Relaxed point defects in LiCd2Al5Te10 (C2)

Each is one defect in a periodic cell, named by the atoms that it adds and removes. Nearby atoms may have rearranged, and its site needn't be the most stable one. Unless it was free, the lattice is the bulk crystal's, which may come from another functional.

Al in place of one Te atom (Al21Cd8Li4Te39, charge +1), relaxed in r2SCAN+rVV10:
72
Lattice="0 11.6741 0 9.7255 0 -9.8208 -9.901 0 -9.9992" pbc="T T T"
Al -0.51 11.295 -18.195
Te -1.055 4.215 -17.892
Al 0.756 9.064 -17.276
Al -2.037 0.195 -16.125
Te 2.904 10.032 -15.968
Cd -1.987 5.828 -15.762
Te 2.673 4.226 -15.705
Te -0.035 7.678 -15.028
Te -0.139 1.626 -14.914
Al 4.773 2.946 -14.755
Te -2.868 10.172 -14.164
Al 1.79 6.033 -14.01
Te -3.202 4.23 -13.791
Cd 1.917 11.646 -13.822
Te -6.153 1.579 -13.035
Te -5.974 7.352 -13.015
Te 3.708 7.535 -12.995
Al -1.063 2.946 -12.908
Te 3.953 1.623 -12.624
Cd -3.942 0.077 -12.071
Te 0.853 4.505 -12.092
Al -4.137 5.829 -11.915
Cd 5.68 5.867 -11.889
Te 0.693 10.052 -11.805
Al 5.856 11.665 -11.761
Te -2.247 7.402 -11.083
Li -7.016 8.859 -11.052
Al -7.207 2.751 -10.934
Te -1.973 1.686 -10.777
Te 7.848 7.405 -10.754
Al 2.697 8.636 -10.83
Te 7.877 1.04 -10.345
Li -1.209 5.057 -10.339
Te -5.063 4.113 -10.108
Al -0.132 0.007 -9.923
Te 4.718 10.126 -9.944
Te 4.775 4.255 -9.753
Al 9.693 5.753 -9.826
Te -4.977 10.25 -9.841
Li 1.763 4.454 -9.542
Te -7.965 7.239 -9.116
Te 1.765 1.607 -8.979
Al -3.016 8.696 -8.96
Te 1.867 7.203 -8.826
Li 7.022 9.159 -8.785
Te -8.074 1.403 -8.742
Al 6.763 2.826 -8.727
Te -0.942 10.05 -8.035
Al -5.966 0.07 -7.89
Cd -5.858 5.709 -7.933
Al 3.908 5.929 -7.88
Cd 3.855 0.084 -7.777
Te -1.087 4.286 -7.779
Te -4.072 1.693 -7.081
Te 5.849 7.44 -6.931
Al 0.889 2.896 -6.843
Te -3.932 7.439 -6.83
Te 5.771 1.742 -6.566
Cd -2.059 0.006 -5.998
Te 3.013 4.256 -6.014
Al -2.02 5.858 -5.93
Te 2.719 10.021 -5.858
Te -0.132 7.481 -5.079
Al 4.897 8.889 -4.943
Te -0.004 1.56 -4.797
Te -2.849 4.233 -4.017
Cd 1.767 5.738 -3.965
Te -3.121 10.083 -3.883
Al 1.895 11.626 -3.943
Al -0.987 8.819 -2.999
Te 0.833 10.34 -1.955
Te 0.663 4.111 -1.914

Al in place of one Te atom (Al21Cd8Li4Te39, charge +3), loosely relaxed in r2SCAN+rVV10:
72
Lattice="0 11.6741 0 9.7255 0 -9.8208 -9.901 0 -9.9992" pbc="T T T"
Al -0.132 5.793 -19.764
Te -0.934 4.23 -17.852
Te -0.992 10.162 -17.725
Al 0.855 8.64 -16.763
Te 2.957 10.222 -15.939
Al -2.067 11.646 -15.859
Te 2.695 4.226 -15.76
Cd -2.062 5.859 -15.819
Te -0.16 1.607 -15.082
Al -5.005 8.79 -14.909
Te -0.007 7.48 -14.636
Te -2.902 10.049 -13.953
Al 1.921 5.896 -13.897
Te -3.216 4.24 -13.826
Cd 1.713 11.667 -13.765
Te -6.121 1.598 -13.141
Al -1.044 2.934 -13.02
Te 3.932 7.561 -13.007
Te 3.682 1.796 -12.807
Te -6.02 7.528 -12.828
Cd -4.055 0.048 -12.001
Te 0.869 4.42 -12.013
Al -4.104 5.952 -11.997
Cd 5.812 5.751 -11.811
Te 0.743 10.024 -11.736
Al 5.4 0.637 -11.362
Al -6.995 2.829 -10.981
Te -2.105 7.296 -11.025
Te -1.937 1.634 -10.882
Te 7.709 1.557 -10.871
Al 2.873 8.784 -10.834
Te 7.86 7.421 -10.706
Li -1.669 4.638 -10.438
Li 8.046 10.487 -10.296
Te -4.894 4.221 -10.143
Te 4.966 10.181 -9.978
Al -0.111 0.018 -9.871
Te -5.081 10.158 -9.844
Te 4.773 4.267 -9.674
Li -8.208 10.456 -9.53
Li 1.441 4.625 -9.365
Te -7.968 7.46 -9.111
Al -2.984 8.741 -9.079
Te 1.791 1.598 -8.959
Te -7.895 1.493 -8.932
Te 1.979 7.307 -8.903
Al 6.873 2.919 -8.777
Cd -6.017 5.706 -8.071
Al -5.823 0.247 -8.027
Te -0.99 10.051 -8.005
Cd 3.884 0.056 -7.759
Te -1.029 4.293 -7.824
Al 3.903 5.939 -7.804
Te -3.868 1.637 -7.04
Te 5.845 7.494 -6.997
Te -3.899 7.334 -6.942
Al 0.818 2.775 -6.793
Te 5.951 1.614 -6.688
Te 2.991 4.151 -6.025
Al -1.963 5.769 -5.928
Te 2.758 10.003 -5.865
Cd -2.35 11.233 -5.744
Te -0.056 7.442 -5.235
Al -4.357 9.334 -5.087
Al -4.886 2.994 -5.042
Te -0.157 1.347 -4.818
Te -2.781 4.194 -4.018
Cd 1.995 5.755 -3.969
Al 1.911 11.639 -4.005
Al -0.406 8.202 -2.853
Te 0.759 10.282 -2.062
Te 0.821 4.214 -1.888

Al in place of one Te atom (Al21Cd8Li4Te39, charge +5), loosely relaxed in r2SCAN+rVV10:
72
Lattice="0 11.6741 0 9.7255 0 -9.8208 -9.901 0 -9.9992" pbc="T T T"
Al -0.117 5.766 -19.734
Te -0.92 4.219 -17.816
Te -1.049 10.196 -17.752
Al 0.691 8.584 -16.789
Te 2.82 10.223 -15.92
Te 2.671 4.223 -15.785
Cd -2.126 5.838 -15.83
Al -2.073 11.638 -15.827
Te -0.185 1.623 -15.063
Al 4.337 8.322 -15.103
Al -4.98 8.805 -14.911
Al 4.787 3.016 -14.799
Te -0.089 7.465 -14.612
Al 1.699 5.73 -13.9
Te -2.87 10.024 -13.926
Te -3.273 4.255 -13.814
Cd 1.677 0.093 -13.676
Te -6.053 1.6 -13.108
Al -1.153 2.895 -12.999
Te 3.757 7.239 -12.821
Te -5.985 7.596 -12.796
Te 3.638 1.869 -12.731
Cd -4.028 0.02 -12.002
Te 0.708 4.379 -11.962
Al -4.077 6.007 -11.994
Te 0.724 10.01 -11.774
Cd 5.997 5.638 -11.72
Al 5.373 0.687 -11.313
Al -6.981 2.801 -10.958
Te -2.046 7.237 -10.901
Te -1.958 1.594 -10.828
Te 7.694 1.578 -10.841
Te 7.906 7.431 -10.684
Al 2.811 8.84 -10.744
Li -1.874 4.504 -10.298
Li 8.076 10.54 -10.341
Te -4.894 4.252 -10.168
Te 4.981 10.16 -10.032
Al -0.031 0.042 -9.919
Te -5.102 10.12 -9.86
Te 4.803 4.287 -9.613
Li 1.657 4.54 -9.45
Li -8.348 10.488 -9.506
Te -7.98 7.468 -9.088
Al -2.951 8.857 -9.126
Te 1.878 1.598 -8.953
Te -7.885 1.473 -8.891
Te 1.956 7.272 -8.891
Al 6.886 2.904 -8.715
Al -5.794 0.209 -8.076
Cd -6.029 5.694 -8.106
Te -0.865 10.042 -8.041
Cd 3.947 0.009 -7.762
Te -0.89 4.275 -7.78
Al 3.975 6.038 -7.792
Te -4.003 1.799 -7.104
Te -3.779 7.262 -6.98
Te 5.909 7.591 -7.026
Al 1.09 2.914 -6.773
Te 5.948 1.598 -6.641
Cd -1.672 0.488 -6.48
Te 3.202 4.264 -5.979
Te 2.767 9.982 -5.881
Al -1.833 5.675 -5.833
Te 0.012 7.412 -5.207
Te 0.12 1.624 -4.715
Te -2.766 4.111 -3.996
Al 2.024 11.624 -4.002
Cd 2.08 5.76 -3.904
Al -0.327 8.18 -2.825
Te 0.77 10.316 -2.089
Te 0.857 4.212 -1.859

Al in place of one Te atom (Al21Cd8Li4Te39, charge -3), loosely relaxed in r2SCAN+rVV10:
72
Lattice="0 11.6741 0 9.7255 0 -9.8208 -9.901 0 -9.9992" pbc="T T T"
Al -0.193 5.843 -19.778
Te -1.011 4.178 -17.915
Te -1.113 10.126 -17.78
Al 0.857 8.767 -16.744
Cd -2.064 5.834 -15.897
Te 2.991 10.08 -15.872
Al -2.092 11.65 -15.915
Te 2.672 4.246 -15.764
Te -0.169 1.531 -15.027
Te -0.045 7.433 -14.681
Te -2.931 10.062 -13.976
Cd 1.981 0.065 -13.779
Te -3.226 4.247 -13.839
Al 1.836 5.808 -13.817
Te -6.067 1.584 -13.053
Al -1.137 2.838 -13.004
Te 3.752 7.397 -12.965
Te -5.997 7.493 -12.824
Te 3.914 1.753 -12.672
Al 5.929 11.586 -12.316
Te 0.765 4.273 -11.993
Al -4.073 5.952 -11.978
Cd -4.079 11.63 -11.916
Cd 5.861 5.86 -11.811
Te 0.82 10.068 -11.792
Te -2.085 7.3 -10.977
Te 7.72 1.43 -10.906
Al -6.954 2.832 -10.913
Te -1.972 1.572 -10.85
Te 7.934 7.431 -10.792
Al 2.904 8.718 -10.811
Li 8.029 10.371 -10.53
Li -1.661 4.615 -10.389
Te -4.874 4.265 -10.098
Te 4.927 10.182 -10.076
Al -0.065 11.649 -9.896
Te -5.075 10.087 -9.782
Te 4.766 4.279 -9.712
Li -8.426 10.526 -9.629
Li 1.469 4.609 -9.379
Te 1.825 1.594 -8.964
Te -7.993 7.44 -9.034
Al -2.939 8.73 -8.955
Te -7.831 1.446 -8.89
Al 6.841 2.796 -8.923
Te 1.938 7.306 -8.835
Cd -5.875 5.845 -7.958
Te -0.985 10.174 -7.994
Al -5.821 0.128 -7.882
Cd 3.928 11.588 -7.908
Te -0.984 4.258 -7.805
Al 3.929 5.957 -7.85
Te -3.901 1.633 -7.014
Te 5.838 7.532 -6.992
Al 0.956 2.838 -6.8
Te -3.858 7.437 -6.832
Te 5.915 1.59 -6.742
Te 3.066 4.258 -5.996
Al -1.934 5.848 -5.957
Te 2.768 10.09 -5.817
Cd -2.204 11.321 -5.342
Te -0.103 7.455 -5.11
Al -4.951 2.941 -5.008
Al 4.853 8.795 -4.906
Te 0.029 1.576 -4.767
Te -2.85 4.249 -4.083
Al -3.805 9.622 -4.116
Cd 1.843 5.831 -3.943
Al 1.888 11.663 -3.87
Al -1.466 9.06 -3.349
Te 0.869 10.016 -2.186
Te 0.891 4.21 -1.817

Al in place of one Te atom (Al21Cd8Li4Te39, charge +2, atomic moments summing to 0.4 μB), relaxed in r2SCAN+rVV10:
72
Lattice="0 11.6741 0 9.7255 0 -9.8208 -9.901 0 -9.9992" pbc="T T T"
Al -0.452 11.377 -18.382
Te -1.034 4.229 -17.884
Al 0.755 9.044 -17.114
Al -2.03 0.124 -16.022
Te 2.897 10.062 -15.947
Cd -2.015 5.82 -15.768
Te 2.677 4.23 -15.729
Te -0.115 1.594 -14.967
Te -0.077 7.666 -14.948
Al 4.779 2.95 -14.765
Te -2.878 10.13 -14.117
Al 1.797 6.008 -14.01
Te -3.236 4.21 -13.816
Cd 1.936 11.658 -13.762
Te -6.149 1.586 -13.043
Te -5.98 7.345 -12.996
Te 3.699 7.528 -13.008
Al -1.1 2.923 -12.949
Te 3.968 1.643 -12.613
Te 0.849 4.444 -12.131
Cd -3.957 0.096 -12.039
Al -4.121 5.828 -11.921
Cd 5.672 5.858 -11.912
Te 0.684 10.052 -11.798
Al 5.852 11.655 -11.768
Te -2.234 7.409 -11.098
Al -7.184 2.806 -10.965
Li -7.004 8.876 -11.042
Te -1.969 1.691 -10.792
Te 7.825 7.401 -10.763
Al 2.689 8.622 -10.838
Te 7.893 1.105 -10.386
Li -1.139 5.111 -10.324
Te -5.063 4.151 -10.089
Te 4.705 10.125 -9.95
Al -0.134 0.01 -9.918
Te 4.782 4.261 -9.753
Al 9.681 5.778 -9.826
Te -4.964 10.234 -9.834
Li 1.774 4.432 -9.569
Te -8.028 7.32 -9.074
Te 1.764 1.608 -8.98
Al -2.99 8.688 -8.959
Te -8.031 1.427 -8.774
Te 1.852 7.18 -8.841
Li 6.951 9.092 -8.8
Al 6.785 2.865 -8.742
Te -0.928 10.052 -8.029
Al -5.941 0.069 -7.899
Cd -5.878 5.764 -7.934
Al 3.894 5.918 -7.878
Cd 3.811 0.051 -7.781
Te -1.081 4.276 -7.781
Te -4.062 1.696 -7.089
Te 5.823 7.438 -6.916
Al 0.895 2.891 -6.837
Te -3.922 7.449 -6.829
Te 5.828 1.654 -6.622
Cd -2.05 0.008 -6.001
Te 3.049 4.215 -6.017
Al -2.014 5.853 -5.935
Te 2.692 10.032 -5.82
Te -0.122 7.476 -5.089
Al 4.864 8.88 -4.928
Te -0.017 1.578 -4.782
Te -2.843 4.228 -4.024
Cd 1.787 5.729 -3.993
Te -3.124 10.081 -3.891
Al 1.867 11.648 -3.906
Al -0.997 8.801 -3.009
Te 0.666 4.143 -1.916
Te 0.808 10.323 -1.918

Al in place of one Te atom (Al21Cd8Li4Te39, charge +4, atomic moments summing to 0.4 μB), relaxed in r2SCAN+rVV10:
72
Lattice="0 11.6741 0 9.7255 0 -9.8208 -9.901 0 -9.9992" pbc="T T T"
Al -0.093 5.79 -19.715
Te -0.91 4.226 -17.815
Te -1.083 10.146 -17.756
Al 0.798 8.683 -16.759
Te 2.856 10.296 -15.914
Al -2.058 11.642 -15.856
Te 2.703 4.246 -15.76
Cd -2.074 5.867 -15.82
Al 3.693 7.818 -15.415
Te -0.179 1.623 -15.062
Al -4.97 8.803 -14.909
Te -0.039 7.49 -14.617
Te -2.863 10.039 -13.942
Te -3.259 4.266 -13.835
Al 1.789 5.796 -13.843
Cd 1.699 0.083 -13.693
Te -6.037 1.592 -13.108
Al -1.153 2.894 -13.005
Te 3.792 7.287 -12.781
Te -5.977 7.591 -12.798
Te 3.647 1.872 -12.723
Te 0.714 4.372 -11.979
Al -4.062 6.003 -11.999
Cd -4.02 11.672 -11.983
Te 0.741 10.024 -11.765
Cd 5.959 5.668 -11.739
Al 5.369 0.669 -11.309
Al -6.96 2.82 -10.97
Te -2.046 7.276 -10.949
Te -1.956 1.599 -10.832
Te 7.693 1.571 -10.844
Te 7.917 7.422 -10.686
Al 2.81 8.798 -10.742
Li -1.791 4.558 -10.329
Li 8.055 10.514 -10.342
Te -4.872 4.254 -10.174
Te 4.969 10.154 -10.008
Al -0.031 0.044 -9.916
Te -5.089 10.122 -9.844
Te 4.811 4.287 -9.616
Li 1.605 4.57 -9.451
Li -8.364 10.515 -9.481
Te -7.952 7.479 -9.075
Al -2.966 8.801 -9.089
Te -7.866 1.507 -8.905
Te 1.873 1.605 -8.939
Te 1.954 7.278 -8.837
Al 6.897 2.913 -8.722
Al -5.804 0.209 -8.055
Cd -5.938 5.729 -8.088
Te -0.866 10.034 -8.055
Cd 3.952 0.019 -7.759
Te -0.904 4.268 -7.78
Al 3.969 6.01 -7.779
Te -3.993 1.792 -7.093
Te 5.905 7.568 -7.018
Te -3.762 7.326 -6.934
Al 1.067 2.913 -6.766
Te 5.956 1.61 -6.645
Cd -1.694 0.429 -6.444
Te 3.194 4.241 -5.96
Al -1.883 5.71 -5.873
Te 2.779 9.994 -5.87
Te 0.001 7.416 -5.219
Al -4.917 3.016 -4.967
Te 0.108 1.61 -4.705
Te -2.755 4.14 -3.998
Al 2.026 11.626 -3.984
Cd 2.063 5.785 -3.923
Al -0.314 8.164 -2.827
Te 0.772 10.309 -2.076
Te 0.876 4.236 -1.85

Al in place of one Te atom (Al21Cd8Li4Te39, charge -2, atomic moments summing to 0.3 μB), relaxed in r2SCAN+rVV10:
72
Lattice="0 11.6741 0 9.7255 0 -9.8208 -9.901 0 -9.9992" pbc="T T T"
Al -0.131 5.795 -19.757
Te -1.007 4.166 -17.905
Te -1.099 10.12 -17.771
Al 0.879 8.754 -16.754
Cd -2.045 5.837 -15.879
Te 2.999 10.107 -15.908
Al -2.088 11.651 -15.907
Te 2.689 4.287 -15.746
Te -0.17 1.558 -15.054
Te -0.023 7.458 -14.681
Te -2.931 10.055 -13.984
Cd 1.923 0.041 -13.833
Te -3.231 4.245 -13.842
Al 1.916 5.899 -13.81
Te -6.111 1.549 -13.066
Al -1.105 2.882 -13.022
Te 3.87 7.531 -13.001
Te -6.006 7.493 -12.82
Te 3.782 1.804 -12.682
Al 5.671 0.03 -12.047
Te 0.774 4.36 -12.01
Al -4.075 5.956 -11.988
Cd -4.073 11.639 -11.937
Cd 5.815 5.827 -11.827
Te 0.829 10.058 -11.809
Te -2.09 7.305 -10.991
Te 7.662 1.411 -10.912
Te -1.957 1.591 -10.881
Al -6.959 2.829 -10.925
Al 2.907 8.71 -10.821
Te 7.914 7.351 -10.709
Li 7.931 10.329 -10.483
Li -1.654 4.638 -10.405
Te -4.886 4.28 -10.108
Te 4.885 10.182 -9.945
Al -0.056 11.668 -9.94
Te -5.062 10.101 -9.795
Te 4.759 4.266 -9.711
Li -8.528 10.608 -9.598
Li 1.461 4.581 -9.395
Te -7.966 7.439 -9.053
Te 1.818 1.606 -8.979
Al -2.944 8.72 -8.973
Te -7.861 1.485 -8.89
Al 6.834 2.801 -8.909
Te 1.938 7.268 -8.871
Te -0.917 10.112 -8.062
Al -5.854 0.145 -7.926
Cd -5.843 5.862 -7.946
Te -0.994 4.245 -7.819
Al 3.92 5.936 -7.845
Cd 3.88 11.658 -7.815
Te -3.956 1.711 -7.098
Te 5.833 7.506 -6.984
Al 0.927 2.812 -6.796
Te -3.829 7.465 -6.812
Te 5.924 1.604 -6.72
Te 3.063 4.206 -6.011
Al -1.95 5.814 -5.97
Te 2.744 10.056 -5.811
Cd -2.288 11.328 -5.759
Te -0.044 7.366 -5.135
Al -4.955 2.945 -5.011
Al 4.851 8.785 -4.906
Te -0.053 1.488 -4.817
Te -2.845 4.222 -4.075
Cd 1.914 5.762 -3.931
Al -3.344 9.923 -3.861
Al 1.836 11.628 -3.886
Al -1.252 8.695 -3.186
Te 0.86 10.002 -2.14
Te 0.866 4.172 -1.837

Al in place of one Li atom (Al21Cd8Li3Te40, charge +2), loosely relaxed in r2SCAN+rVV10:
72
Lattice="0 11.6741 0 9.7255 0 -9.8208 -9.901 0 -9.9992" pbc="T T T"
Te -0.962 4.229 -17.953
Te -0.924 10.085 -17.791
Al 0.924 8.658 -16.594
Al -2.051 0.038 -15.928
Cd -2.097 5.799 -15.88
Te 2.655 4.23 -15.801
Te 3.013 10.06 -15.805
Te -0.15 1.601 -15.072
Al -5.02 8.793 -14.924
Te -0.101 7.387 -14.607
Te -2.882 10.062 -14.041
Cd 1.824 0.01 -13.781
Te -3.251 4.213 -13.84
Al 1.828 5.793 -13.827
Te -6.058 1.605 -13.096
Al -1.13 2.861 -13.007
Te 3.71 7.419 -12.985
Te -5.996 7.528 -12.82
Te 3.814 1.725 -12.724
Te 0.831 4.237 -12.001
Al -4.11 5.92 -11.998
Cd -4.026 11.656 -11.999
Al 5.71 0.153 -11.876
Cd 5.674 5.763 -11.865
Te 0.737 10.044 -11.767
Al -7.023 2.827 -10.988
Te -2.131 7.285 -11.011
Te 7.762 1.412 -10.876
Te -1.994 1.602 -10.845
Al 2.802 8.663 -10.835
Te 7.764 7.412 -10.721
Li -1.586 4.647 -10.412
Li 7.925 10.343 -10.364
Te -4.963 4.23 -10.11
Te 4.872 10.126 -10.027
Al -0.093 0.014 -9.906
Al 9.703 5.869 -9.839
Te -5.151 10.141 -9.822
Te 4.744 4.244 -9.701
Al -8.352 10.316 -9.623
Li 1.444 4.646 -9.38
Te -7.94 1.246 -8.978
Te 1.8 1.6 -8.957
Te -7.99 7.524 -9.04
Al -3.045 8.635 -8.998
Al 6.853 2.855 -8.906
Te 1.927 7.307 -8.796
Te -1.009 10.055 -8.072
Cd -5.792 5.79 -7.94
Cd 3.899 11.669 -7.882
Al -5.853 0.063 -7.832
Te -1.018 4.25 -7.794
Al 3.934 5.958 -7.85
Te -3.984 1.694 -7.094
Te 5.859 7.525 -7.006
Te 5.942 1.599 -6.769
Al 0.952 2.869 -6.801
Te -3.89 7.463 -6.798
Te 3.078 4.239 -5.998
Al -1.995 5.821 -5.971
Cd -1.989 11.654 -5.966
Te 2.758 10.05 -5.859
Te -0.097 7.441 -5.137
Al -4.952 2.976 -5.006
Te 0.015 1.584 -4.73
Te -2.839 4.224 -4.058
Al 1.975 0.029 -3.992
Cd 1.939 5.828 -3.964
Te -3.151 10.097 -3.895
Al -1.14 8.606 -3.078
Te 0.884 10.102 -2.145
Te 0.827 4.237 -1.878

Al in place of one Li atom (Al21Cd8Li3Te40, charge +1, atomic moments summing to 0.4 μB), loosely relaxed in r2SCAN+rVV10:
72
Lattice="0 11.6741 0 9.7255 0 -9.8208 -9.901 0 -9.9992" pbc="T T T"
Te -1.024 4.196 -17.954
Te -1.023 10.117 -17.763
Al 0.899 8.656 -16.725
Al -2.091 0.01 -15.892
Cd -2.091 5.804 -15.88
Te 2.98 10.064 -15.886
Te 2.668 4.213 -15.772
Te -0.176 1.585 -15.067
Al -5.026 8.784 -14.912
Te -0.079 7.408 -14.668
Te -2.9 10.048 -13.999
Te -3.24 4.225 -13.835
Al 1.83 5.807 -13.844
Cd 1.825 11.653 -13.832
Te -6.051 1.596 -13.089
Al -1.123 2.863 -13.005
Te 3.718 7.429 -12.999
Te -5.999 7.514 -12.821
Te 3.805 1.688 -12.738
Te 0.831 4.256 -12.008
Al -4.088 5.938 -11.989
Cd -4.028 11.652 -11.963
Al 5.707 0.125 -11.892
Cd 5.702 5.788 -11.864
Te 0.754 10.046 -11.775
Al -6.991 2.878 -10.997
Te -2.102 7.299 -11.014
Te 7.73 1.408 -10.881
Te -1.98 1.608 -10.84
Al 2.811 8.656 -10.843
Te 7.803 7.398 -10.731
Li -1.579 4.659 -10.411
Li 7.917 10.343 -10.314
Te -4.915 4.247 -10.114
Te 4.875 10.112 -10.022
Al -0.085 0.01 -9.91
Te -5.105 10.106 -9.842
Te 4.728 4.249 -9.719
Al -8.319 10.475 -9.457
Li 1.444 4.64 -9.385
Te -8.001 7.395 -9.077
Te 1.806 1.599 -8.959
Al -3.007 8.659 -8.993
Te -7.9 1.471 -8.936
Al 6.81 2.828 -8.902
Te 1.93 7.301 -8.805
Te -0.955 10.05 -8.058
Cd -5.869 5.785 -7.961
Al -5.887 0.076 -7.919
Cd 3.887 11.648 -7.87
Te -1.005 4.264 -7.788
Al 3.932 5.949 -7.85
Te -3.985 1.666 -7.098
Te 5.849 7.52 -7.003
Te 5.909 1.587 -6.752
Al 0.951 2.862 -6.799
Te -3.902 7.44 -6.829
Te 3.074 4.239 -5.996
Al -2.005 5.832 -5.966
Cd -1.995 11.647 -5.97
Te 2.752 10.049 -5.83
Te -0.097 7.449 -5.138
Al -4.946 2.95 -5.009
Te 0.015 1.569 -4.736
Te -2.842 4.218 -4.061
Cd 1.927 5.831 -3.963
Al 1.958 0.009 -3.939
Te -3.141 10.072 -3.9
Al -1.077 8.653 -3.058
Te 0.907 10.126 -2.069
Te 0.822 4.209 -1.91
Al -0.009 5.805 -0.01

One Li vacancy (Al40Cd16Li7Te80, charge -1), relaxed in r2SCAN+rVV10:
143
Lattice="-9.7255 11.6741 9.8208 9.7255 11.6741 -9.8208 -9.901 11.6741 -9.9992" pbc="T T T"
Te -1.018 21.764 -17.699
Al 0.937 20.375 -16.701
Al -2.035 23.316 -15.867
Al -4.986 20.465 -14.89
Te 0.003 19.105 -14.634
Te -2.878 21.732 -13.946
Al 1.909 17.494 -13.816
Te -6.034 24.948 -13.073
Te -5.945 19.167 -12.818
Te 0.874 15.923 -12.009
Al -4.03 17.617 -11.963
Cd -4.032 23.33 -11.911
Te 0.826 21.722 -11.761
Te -2.028 18.964 -10.992
Te 7.764 13.115 -10.903
Al -6.927 14.505 -10.922
Al -6.925 26.214 -10.934
Te -1.933 13.274 -10.848
Te -1.917 24.949 -10.837
Li -1.574 16.297 -10.403
Te -4.854 15.932 -10.092
Te -4.836 27.623 -10.106
Al -9.849 17.493 -9.989
Li -9.854 23.378 -9.991
Al -9.85 29.212 -9.99
Al -0.039 11.683 -9.903
Te -5.049 21.722 -9.84
Te 4.79 15.919 -9.709
Li 1.501 16.306 -9.401
Te -7.958 19.096 -9.109
Te 1.86 13.267 -8.954
Al -2.954 20.361 -8.991
Te -7.943 30.789 -9.047
Te -7.829 13.124 -8.901
Al 6.866 14.494 -8.879
Te -7.832 24.909 -8.888
Te 1.982 18.957 -8.819
Te -10.687 15.847 -8.123
Te -10.701 27.6 -8.107
Te -0.889 10.059 -8.031
Cd -5.924 17.493 -7.972
Te -0.884 21.726 -8.04
Te -10.895 21.782 -8.011
Al -5.924 23.388 -7.991
Cd -5.841 29.154 -7.96
Cd 3.949 11.631 -7.864
Al -5.833 11.786 -7.911
Te -0.943 15.923 -7.794
Al 3.97 17.601 -7.832
Te -3.92 13.347 -7.059
Te -4 24.973 -7.119
Al -8.874 20.467 -7.044
Te -3.863 19.093 -6.854
Al 1.002 14.519 -6.787
Te 5.969 13.245 -6.733
Te -6.679 10.076 -6.057
Cd -11.738 17.472 -6.057
Te -6.74 21.727 -6.112
Al -11.779 23.289 -6.105
Te 3.123 15.89 -5.975
Al -1.972 17.496 -5.985
Cd -1.977 23.345 -5.987
Cd -11.756 29.201 -6.023
Cd -1.947 11.645 -5.931
Te -6.988 15.875 -5.913
Te -7.019 27.577 -5.935
Te 2.807 10.051 -5.83
Te -9.881 24.911 -5.26
Te -9.845 13.234 -5.227
Te -0.057 19.096 -5.168
Te -0.08 7.461 -5.051
Al -14.7 20.456 -5.083
Al -4.883 14.612 -4.959
Al -4.914 26.28 -5.028
Te -9.73 19.127 -4.937
Te 0.084 13.233 -4.726
Al -7.859 17.519 -4.053
Te -12.602 21.73 -4.143
Cd -7.852 23.319 -4.058
Cd -7.808 11.662 -3.99
Te -12.9 15.901 -4.004
Te -2.78 15.909 -4.048
Cd 1.971 17.507 -3.955
Te -12.907 27.587 -3.999
Cd 1.939 5.827 -3.919
Te -3.062 10.065 -3.873
Al 1.975 11.609 -3.871
Te -3.111 21.746 -3.931
Te -15.759 24.934 -3.253
Al -10.783 14.53 -3.178
Te -5.963 19.117 -3.165
Al -10.797 26.198 -3.197
Te -5.926 7.411 -3.119
Al -0.994 20.378 -3.11
Te -15.668 19.183 -2.995
Al -0.94 8.789 -2.938
Te -5.803 13.314 -2.862
Te -5.871 25.012 -2.928
Te -8.85 15.966 -2.202
Al -13.744 17.624 -2.161
Te 0.961 21.766 -2.104
Cd -13.751 23.315 -2.118
Al -3.957 23.451 -2.075
Cd -3.866 5.797 -2.009
Te 1.082 10.101 -1.972
Al -3.879 11.724 -1.989
Cd -3.957 17.492 -2.029
Te -8.92 21.735 -1.958
Te 0.902 4.182 -1.86
Te 0.91 15.92 -1.865
Te -11.75 18.976 -1.182
Te -1.969 13.242 -1.085
Al -6.825 8.687 -0.989
Al -6.869 20.348 -1.012
Te -1.848 7.415 -0.866
Te -1.847 19.12 -0.947
Li -11.296 16.308 -0.576
Li -1.49 22.13 -0.489
Te -4.784 21.772 -0.2
Te -4.744 10.057 -0.142
Al -9.747 11.681 -0.078
Te -14.738 21.776 0.035
Te -4.956 15.97 0.129
Li -18.029 22.14 0.324
Li -8.218 16.312 0.411
Al -12.661 20.338 0.843
Te -7.858 13.28 0.858
Al -2.871 14.555 0.957
Te -7.774 18.983 1.013
Cd -5.75 11.652 1.935
Te -10.663 15.961 2.038
Al -5.776 17.646 2.005
Te -3.843 7.482 2.842
Te -3.846 19.201 2.836
Al -8.719 14.541 3.018
Te -13.563 19.11 2.998
Te -3.764 13.283 3.094
Te -6.617 15.926 3.851
Al -11.665 17.514 3.883
Te -6.902 10.054 3.967
Te -9.658 13.237 5.063
Te -12.529 15.864 5.742
Al -7.744 11.642 5.886
